Relaxed crystal structures

LuNiSn2 (Pnma), relaxed in r2SCAN:
{"group": "Pnma", "cell": {"a": 15.926, "b": 4.365, "c": 14.392}, "sites": [["Lu", "4c", 0.1283, 0.25, 0.2233], ["Lu", "4c", 0.1511, 0.25, 0.9708], ["Lu", "4c", 0.353, 0.25, 0.1009], ["Ni", "4c", 0.1891, 0.25, 0.7411], ["Ni", "4c", 0.1996, 0.25, 0.4512], ["Ni", "4c", 0.4464, 0.25, 0.6066], ["Sn", "4c", 0.0281, 0.25, 0.7358], ["Sn", "4c", 0.0422, 0.25, 0.446], ["Sn", "4c", 0.2842, 0.25, 0.602], ["Sn", "4c", 0.317, 0.25, 0.3214], ["Sn", "4c", 0.3231, 0.25, 0.8653], ["Sn", "4c", 0.4799, 0.25, 0.4227]]}

NiPtSn2 (P-3m1), relaxed in r2SCAN:
{"group": "P-3m1", "cell": {"a": 4.049, "c": 5.244}, "sites": [["Pt", "1a", 0, 0, 0], ["Ni", "1b", 0, 0, 0.5], ["Sn", "2d", "1/3", "2/3", 0.2685]]}

Ni2AuSn4 (R-3m), relaxed in r2SCAN:
{"group": "R-3m", "cell": {"a": 4.236, "c": 26.614}, "sites": [["Au", "3a", 0, 0, 0], ["Ni", "6c", 0, 0, 0.0996], ["Sn", "6c", 0, 0, 0.2004], ["Sn", "6c", 0, 0, 0.3894]]}

NiPt2Sn6 (Immm), relaxed in r2SCAN:
{"group": "Immm", "cell": {"a": 4.527, "b": 13.585, "c": 6.405}, "sites": [["Ni", "2a", 0, 0, 0], ["Pt", "4g", 0, 0.3335, 0], ["Sn", "4j", 0.5, 0, 0.2396], ["Sn", "8l", 0, 0.1624, 0.2445]]}

NiPt2Sn6 (P-3m1), relaxed in r2SCAN:
{"group": "P-3m1", "cell": {"a": 4.54, "c": 11.014}, "sites": [["Ni", "1a", 0, 0, 0], ["Pt", "2d", "1/3", "2/3", 0.3323], ["Sn", "2c", 0, 0, 0.2404], ["Sn", "2d", "1/3", "2/3", 0.0745], ["Sn", "2d", "1/3", "2/3", 0.5862]]}

NiPd2Sn6 (P-3m1), relaxed in r2SCAN:
{"group": "P-3m1", "cell": {"a": 4.529, "c": 11.069}, "sites": [["Ni", "1a", 0, 0, 0], ["Pd", "2d", "1/3", "2/3", 0.3299], ["Sn", "2c", 0, 0, 0.2409], ["Sn", "2d", "1/3", "2/3", 0.0758], ["Sn", "2d", "1/3", "2/3", 0.5848]]}

NiAuSn8 (C222), relaxed in r2SCAN:
{"group": "C222", "cell": {"a": 6.451, "b": 11.612, "c": 6.433}, "sites": [["Ni", "2a", 0, 0, 0], ["Au", "2c", 0.5, 0, 0.5], ["Sn", "8l", 0.1571, 0.1274, 0.3198], ["Sn", "8l", 0.3177, 0.124, 0.8445]]}

NiAu2Sn6 (P-3m1), relaxed in r2SCAN:
{"group": "P-3m1", "cell": {"a": 4.534, "c": 11.891}, "sites": [["Ni", "1a", 0, 0, 0], ["Au", "2d", "1/3", "2/3", 0.3237], ["Sn", "2c", 0, 0, 0.2253], ["Sn", "2d", "1/3", "2/3", 0.0716], ["Sn", "2d", "1/3", "2/3", 0.5807]]}

NiPt2Sn6 (P4bm), relaxed in r2SCAN:
{"group": "P4bm", "cell": {"a": 6.427, "c": 9.281}, "sites": [["Ni", "2a", 0, 0, 0.854], ["Pt", "2a", 0, 0, 0.1594], ["Pt", "2b", 0.5, 0, 0.5119], ["Sn", "4c", 0.1596, 0.6596, 0.0037], ["Sn", "4c", 0.2499, 0.7499, 0.3376], ["Sn", "4c", 0.2509, 0.7509, 0.69]]}

NiPt2Sn6 (I4/mmm), relaxed in r2SCAN:
{"group": "I4/mmm", "cell": {"a": 4.522, "c": 19.22}, "sites": [["Ni", "2a", 0, 0, 0], ["Pt", "4e", 0, 0, 0.335], ["Sn", "8g", 0, 0.5, 0.0794], ["Sn", "4d", 0, 0.5, 0.25]]}
